Relaxed point defects in SrNiO3 (C2/m)

Each is one defect in a periodic cell, named by the atoms that it adds and removes. Nearby atoms may have rearranged, and its site needn't be the most stable one. Unless it was free, the lattice is the bulk crystal's, which may come from another functional.

One O vacancy (Ni24O71Sr24, net moment 2 μB), relaxed in r2SCAN+U:
119
Lattice="0.2601 -8.0812 18.4952 -4.9428 16.1624 -18.4952 0.5202 -32.3249 36.9904" pbc="T T T"
O -4.529 13.681 -15.011
Sr -4.156 10.889 -10.462
O -2.962 6.943 -7.878
Sr -3.538 5.499 -5.763
O -2.358 4.045 -3.251
Ni -1.497 2.859 -2.08
Sr -3.049 5.492 -1.212
O -2.814 2.9 -0.772
Ni -4.586 2.877 -0.023
O -1.475 0.382 0.99
O -4.03 4.294 1.201
O -3.912 1.593 1.311
Ni -2.936 0.204 2.162
O -2.108 -1.014 3.319
Sr -4.371 -2.544 3.421
O -2.143 1.428 3.376
Sr -4.402 2.899 3.419
O -4.259 0.173 3.542
Ni -2.735 0.166 4.585
Sr -1.07 -2.594 5.685
O -3.352 -4.045 5.813
O -3.321 -1.114 5.836
O -3.329 1.368 5.893
Ni -2.491 -5.298 6.878
Ni -2.472 0.11 6.96
O -1.624 -6.538 7.957
O -1.63 -4.063 7.959
Sr -3.884 -2.595 8.03
O -1.611 -1.141 8.035
O -3.75 -5.306 8.266
O -3.734 0.096 8.334
Ni -2.168 -5.297 9.247
O -0.586 -5.286 10.219
Sr -0.427 -7.972 10.489
O -2.705 -6.528 10.547
O -2.71 -4.054 10.529
Ni -1.831 -5.282 11.616
O -0.973 -9.407 12.65
Sr -3.278 -7.962 12.722
O -0.962 -6.512 12.711
O -0.97 -4.034 12.691
O -3.097 -10.636 12.942
O -3.083 -5.281 12.979
Ni -1.536 -10.632 13.959
Ni -1.522 -5.267 13.996
O 0.025 -10.634 14.94
Sr 0.139 -7.93 15.13
O -2.12 -11.849 15.205
O -2.094 -9.408 15.236
O -2.07 -6.472 15.3
Ni -1.25 -10.637 16.374
O -0.243 -12.045 17.146
O -0.121 -14.663 17.25
Sr -2.783 -13.214 17.222
O -0.27 -9.315 17.234
Sr -2.688 -7.91 17.399
O -2.526 -10.621 17.726
Ni -4.318 -16.071 18.447
Ni -4.295 -10.607 18.49
O -1.383 -13.372 19.243
O -3.772 -12.06 19.625
Sr -1.036 -16.025 19.741
Sr -1.141 -10.494 19.759
O -3.564 -9.322 19.805
O -3.631 -17.108 19.851
Ni -2.624 -13.158 20.577
O -1.872 -14.478 21.674
O -1.856 -17.452 21.772
O -4.001 -13.303 21.917
O -1.828 -11.958 21.905
Sr -4.091 -15.995 22.079
Ni -2.471 -18.698 22.988
Ni -2.477 -13.312 22.988
O -0.931 -18.737 24.021
O -0.95 -13.361 24.042
O -3.074 -19.968 24.232
O -3.077 -14.606 24.235
O -3.061 -17.483 24.28
Sr -0.757 -16.036 24.271
Ni -2.218 -18.747 25.356
O -1.362 -19.997 26.426
O -1.354 -17.521 26.439
O -1.352 -22.905 26.547
Sr -3.636 -16.071 26.538
O -3.482 -18.756 26.738
Ni -1.903 -18.758 27.72
Ni -1.899 -24.148 27.818
O -0.324 -18.757 28.694
O -0.318 -24.147 28.795
Sr -0.184 -21.449 28.95
O -2.451 -19.991 29.01
O -2.449 -17.514 28.993
O -2.443 -22.907 29.103
Ni -1.577 -18.741 30.081
Ni -1.576 -24.137 30.185
O -0.714 -19.971 31.173
O -0.717 -25.37 31.287
O -0.712 -22.885 31.255
Sr -2.998 -21.414 31.263
O -2.836 -24.122 31.543
Ni -1.278 -24.107 32.558
O 0.283 -24.096 33.525
Sr 0.4 -21.432 33.548
Sr 0.391 -26.743 33.558
O -1.824 -22.868 33.815
O -1.839 -25.29 33.872
Ni -0.977 -24.061 34.981
O -0.02 -28.008 35.659
O 0.115 -25.379 35.793
O 0.07 -30.74 35.872
O -2.288 -23.91 36.303
O -1.119 -26.677 37.779
Sr -1 -29.416 38.237
Ni -2.455 -26.705 39.07
O -1.639 -27.963 40.188
O -0.673 -32.187 42.614
Sr -0.516 -29.501 42.741
Sr 0.088 -34.915 47.453
O 0.555 -37.572 51.978
